Relaxed structures: I4/mcm Mo2B(001) on I-42m Cu2HgGeS4(001)

1 cell of Mo2B(001) on 1 of Cu2HgGeS4(001), with [100] along [100]; the film is strained by −0.8% and −0.8% in the plane and +0.6% along its normal. The learned potential PET-MAD placed the film on the substrate, for up to three pairs of terminations. DFT then relaxed up to 6 Å on each side of the interface, with the rest of the substrate held and the rest of the film rigid, and the same atoms of each slab alone.

The interface (10 B, 10 Cu, 5 Ge, 5 Hg, 20 Mo and 20 S atoms), relaxed in r2SCAN+rVV10:
70
Lattice="5.4911 0 0 0 5.4911 0 0 0 50.4" pbc="T T F"
Cu 0.001 2.759 6.809
S 3.838 1.435 6.94
S 1.667 4.066 6.94
Hg 5.489 0 8.275
Ge 2.746 2.746 8.404
S 1.494 1.497 9.797
S 4.003 3.991 9.798
Cu 0.002 2.743 10.984
Cu 2.748 5.487 10.972
S 4.255 1.236 12.173
S 1.236 4.255 12.173
Ge 0 0 13.588
Hg 2.746 2.746 13.588
S 1.236 1.236 15.003
S 4.255 4.255 15.003
Cu 2.746 0 16.198
Cu 0 2.746 16.198
S 3.981 1.51 17.393
S 1.51 3.981 17.393
Hg 0 0 18.808
Ge 2.746 2.746 18.808
S 1.51 1.51 20.223
S 3.981 3.981 20.223
Cu 2.746 0 21.418
Cu 0 2.746 21.418
S 4.255 1.236 22.613
S 1.236 4.255 22.613
Ge 0 0 24.028
Hg 2.746 2.746 24.028
S 1.236 1.236 25.443
S 4.255 4.255 25.443
Cu 0.046 2.763 26.639
Cu 2.73 0.005 26.652
S 4.016 1.509 27.798
S 1.464 4.035 27.871
Ge 2.806 2.809 29.193
Hg 4.75 4.981 29.364
Cu 3.722 3.546 31.218
S 5.472 2.067 31.569
S 1.626 4.888 31.613
Mo 0.247 3.83 33.246
Mo 1.214 1.06 33.32
Mo 3.913 1.895 33.443
Mo 3.135 4.67 33.45
B 2.083 2.887 34.409
B 4.918 0.121 34.597
Mo 0.326 1.981 35.704
Mo 1.224 4.65 35.712
Mo 3.016 1.076 35.77
Mo 3.911 3.759 35.759
B 4.882 0.127 36.763
B 2.106 2.876 37.086
Mo 1.139 1.03 38.115
Mo 3.972 1.913 38.13
Mo 0.272 3.856 38.123
Mo 3.086 4.728 38.127
B 2.115 2.874 39.125
B 4.861 0.129 39.474
Mo 3.025 1.1 40.513
Mo 0.341 1.964 40.51
Mo 3.888 3.786 40.512
Mo 1.203 4.646 40.511
B 4.861 0.128 41.644
B 2.117 2.874 41.75
Mo 1.179 1.063 42.869
Mo 3.925 1.937 42.869
Mo 0.304 3.81 42.869
Mo 3.053 4.685 42.871
B 4.86 0.128 43.546
B 2.116 2.872 43.58

The strained slab of I4/mcm Mo2B(001) alone (10 B and 20 Mo atoms), relaxed in r2SCAN+rVV10:
30
Lattice="5.4911 0 0 0 5.4911 0 0 0 24" pbc="T T F"
Mo 1.091 0.944 6.935
Mo 4.015 1.829 6.935
Mo 0.206 3.868 6.935
Mo 3.132 4.752 6.934
B 2.111 2.849 7.766
B 4.857 0.103 8.252
Mo 3.008 1.097 9.225
Mo 0.36 1.951 9.226
Mo 3.862 3.745 9.225
Mo 1.214 4.599 9.225
B 4.857 0.102 10.253
B 2.111 2.848 10.621
Mo 1.134 0.991 11.622
Mo 3.968 1.87 11.622
Mo 0.254 3.826 11.622
Mo 3.089 4.705 11.622
B 2.111 2.848 12.619
B 4.857 0.103 12.967
Mo 3.022 1.074 14.006
Mo 0.337 1.938 14.004
Mo 3.884 3.76 14.005
Mo 1.199 4.62 14.004
B 4.857 0.101 15.138
B 2.113 2.848 15.244
Mo 1.175 1.036 16.363
Mo 3.921 1.91 16.363
Mo 0.3 3.784 16.363
Mo 3.05 4.658 16.364
B 4.857 0.101 17.039
B 2.112 2.846 17.074

The interface (10 B, 10 Cu, 5 Ge, 5 Hg, 20 Mo and 20 S atoms), relaxed in r2SCAN+rVV10:
70
Lattice="5.4911 0 0 0 5.4911 0 0 0 50.4" pbc="T T F"
Cu 0.001 2.759 6.792
S 3.838 1.435 6.923
S 1.667 4.066 6.923
Hg 5.489 0 8.259
Ge 2.746 2.746 8.387
S 1.494 1.497 9.781
S 4.003 3.991 9.781
Cu 0.002 2.743 10.967
Cu 2.748 5.487 10.956
S 4.255 1.236 12.156
S 1.236 4.255 12.156
Ge 0 0 13.571
Hg 2.746 2.746 13.571
S 1.236 1.236 14.986
S 4.255 4.255 14.986
Cu 2.746 0 16.181
Cu 0 2.746 16.181
S 3.981 1.51 17.377
S 1.51 3.981 17.377
Hg 0 0 18.791
Ge 2.746 2.746 18.791
S 1.51 1.51 20.206
S 3.981 3.981 20.206
Cu 2.746 0 21.401
Cu 0 2.746 21.401
S 4.255 1.236 22.596
S 1.236 4.255 22.596
Ge 0 0 24.011
Hg 2.746 2.746 24.011
S 1.236 1.236 25.426
S 4.255 4.255 25.426
Cu 2.762 0.04 26.629
Cu 0.036 2.755 26.622
S 4.047 1.493 27.826
S 1.491 4.044 27.811
Ge 2.802 2.8 29.153
Hg 4.944 4.876 29.369
Cu 3.511 3.68 31.188
S 2.698 0.407 31.548
S 0.153 2.326 31.519
B 1.844 2.909 32.51
Mo 3.734 1.824 33.22
Mo 0.961 0.931 33.304
Mo 0.032 3.804 33.474
Mo 2.865 4.588 33.505
B 1.904 2.738 34.389
B 4.682 0.102 34.67
Mo 2.832 1.038 35.715
Mo 0.152 1.905 35.721
Mo 3.723 3.681 35.792
Mo 1.043 4.568 35.755
B 4.669 0.068 36.729
B 1.909 2.785 37.136
Mo 0.918 0.931 38.132
Mo 3.772 1.806 38.131
Mo 0.039 3.787 38.131
Mo 2.898 4.665 38.128
B 1.907 2.797 39.105
B 4.653 0.052 39.544
Mo 2.797 1.035 40.53
Mo 0.145 1.907 40.528
Mo 3.668 3.689 40.529
Mo 1.014 4.558 40.53
B 4.653 0.051 41.545
B 1.907 2.796 41.838
Mo 0.916 0.97 42.864
Mo 3.731 1.804 42.862
Mo 0.079 3.787 42.865
Mo 2.899 4.62 42.864
B 1.906 2.793 43.597

The strained slab of I4/mcm Mo2B(001) alone (10 B and 20 Mo atoms), relaxed in r2SCAN+rVV10:
30
Lattice="5.4911 0 0 0 5.4911 0 0 0 24" pbc="T T F"
B 1.908 2.796 6.516
Mo 0.921 0.961 7.273
Mo 3.743 1.808 7.273
Mo 0.073 3.783 7.273
Mo 2.895 4.631 7.274
B 1.908 2.796 8.327
B 4.654 0.05 8.604
Mo 2.813 1.04 9.609
Mo 0.152 1.891 9.611
Mo 3.664 3.7 9.609
Mo 1.003 4.552 9.61
B 4.654 0.05 10.615
B 1.908 2.796 11.018
Mo 0.919 0.929 12.001
Mo 3.773 1.804 12
Mo 0.04 3.785 12
Mo 2.899 4.663 11.997
B 1.908 2.796 12.973
B 4.654 0.05 13.413
Mo 2.799 1.033 14.399
Mo 0.147 1.905 14.397
Mo 3.669 3.687 14.398
Mo 1.015 4.556 14.398
B 4.654 0.05 15.413
B 1.909 2.795 15.706
Mo 0.917 0.968 16.733
Mo 3.732 1.802 16.73
Mo 0.08 3.785 16.734
Mo 2.9 4.618 16.733
B 1.908 2.791 17.465
